Relaxed crystal structures

La3Al11 (Immm), relaxed in r2SCAN+rVV10:
{"group": "Immm", "cell": {"a": 4.426, "b": 10.042, "c": 13.132}, "sites": [["La", "2a", 0, 0, 0], ["La", "4i", 0, 0, 0.3164], ["Al", "2d", 0.5, 0, 0.5], ["Al", "4h", 0, 0.216, 0.5], ["Al", "8l", 0, 0.2743, 0.1358], ["Al", "8l", 0, 0.3664, 0.3338]]}

LaPd2Al3 (P6/mmm), relaxed in r2SCAN+rVV10:
{"group": "P6/mmm", "cell": {"a": 5.48, "c": 4.249}, "sites": [["La", "1a", 0, 0, 0], ["Pd", "2c", "1/3", "2/3", 0], ["Al", "3g", 0.5, 0, 0.5]]}

LaAlGe (I41md), relaxed in r2SCAN+rVV10:
{"group": "I4_1md", "cell": {"a": 4.358, "c": 14.737}, "sites": [["La", "4a", 0, 0, 0], ["Al", "4a", 0, 0, 0.4166], ["Ge", "4a", 0, 0, 0.5835]]}

La2RuAl3 (R-3m), relaxed in PBE:
{"group": "R-3m", "cell": {"a": 5.647, "c": 13.689}, "sites": [["La", "6c", 0, 0, 0.3743], ["Ru", "3a", 0, 0, 0], ["Al", "9d", 0.5, 0, 0.5]]}

LaPt2Al3 (P6/mmm), relaxed in r2SCAN+rVV10:
{"group": "P6/mmm", "cell": {"a": 5.523, "c": 4.183}, "sites": [["La", "1a", 0, 0, 0], ["Pt", "2c", "1/3", "2/3", 0], ["Al", "3g", 0.5, 0, 0.5]]}

LaAg2Al3 (P6/mmm), relaxed in PBE:
{"group": "P6/mmm", "cell": {"a": 5.633, "c": 4.409}, "sites": [["La", "1a", 0, 0, 0], ["Ag", "2c", "1/3", "2/3", 0], ["Al", "3g", 0.5, 0, 0.5]]}

LaNi2Al3 (P6/mmm), relaxed in r2SCAN+rVV10:
{"group": "P6/mmm", "cell": {"a": 5.362, "c": 4.024}, "sites": [["La", "1a", 0, 0, 0], ["Ni", "2c", "1/3", "2/3", 0], ["Al", "3g", 0.5, 0, 0.5]]}

LaGa2Al2 (I4/mmm), relaxed in r2SCAN+rVV10:
{"group": "I4/mmm", "cell": {"a": 4.251, "c": 11.112}, "sites": [["La", "2a", 0, 0, 0], ["Al", "4d", 0, 0.5, 0.25], ["Ga", "4e", 0, 0, 0.3863]]}

La2MgAl3 (R-3m), relaxed in PBE:
{"group": "R-3m", "cell": {"a": 5.885, "c": 14.168}, "sites": [["La", "6c", 0, 0, 0.3804], ["Mg", "3a", 0, 0, 0], ["Al", "9d", 0.5, 0, 0.5]]}

LaAl3 (Pm-3m), no spin, relaxed in r2SCAN+rVV10:
{"group": "Pm-3m", "cell": {"a": 4.429}, "sites": [["La", "1a", 0, 0, 0], ["Al", "3c", 0, 0.5, 0.5]]}

La2ZnAl3 (R-3m), relaxed in r2SCAN+rVV10:
{"group": "R-3m", "cell": {"a": 5.708, "c": 13.844}, "sites": [["La", "6c", 0, 0, 0.3769], ["Zn", "3a", 0, 0, 0], ["Al", "9d", 0.5, 0, 0.5]]}

LaZnAl (Imma), relaxed in r2SCAN+rVV10:
{"group": "Imma", "cell": {"a": 5.612, "b": 5.707, "c": 7.973}, "sites": [["La", "4e", 0, 0.25, 0.1314], ["Al", "4b", 0, 0, 0.5], ["Zn", "4d", 0.25, 0.25, 0.75]]}

LaCdAl (Imma), relaxed in PBE:
{"group": "Imma", "cell": {"a": 5.878, "b": 5.984, "c": 8.335}, "sites": [["La", "4e", 0, 0.25, 0.1354], ["Al", "4b", 0, 0, 0.5], ["Cd", "4d", 0.25, 0.25, 0.75]]}

LaMgAl (Imma), relaxed in r2SCAN+rVV10:
{"group": "Imma", "cell": {"a": 5.835, "b": 6.082, "c": 8.316}, "sites": [["La", "4e", 0, 0.25, 0.1394], ["Al", "4b", 0, 0, 0.5], ["Mg", "4d", 0.25, 0.25, 0.75]]}
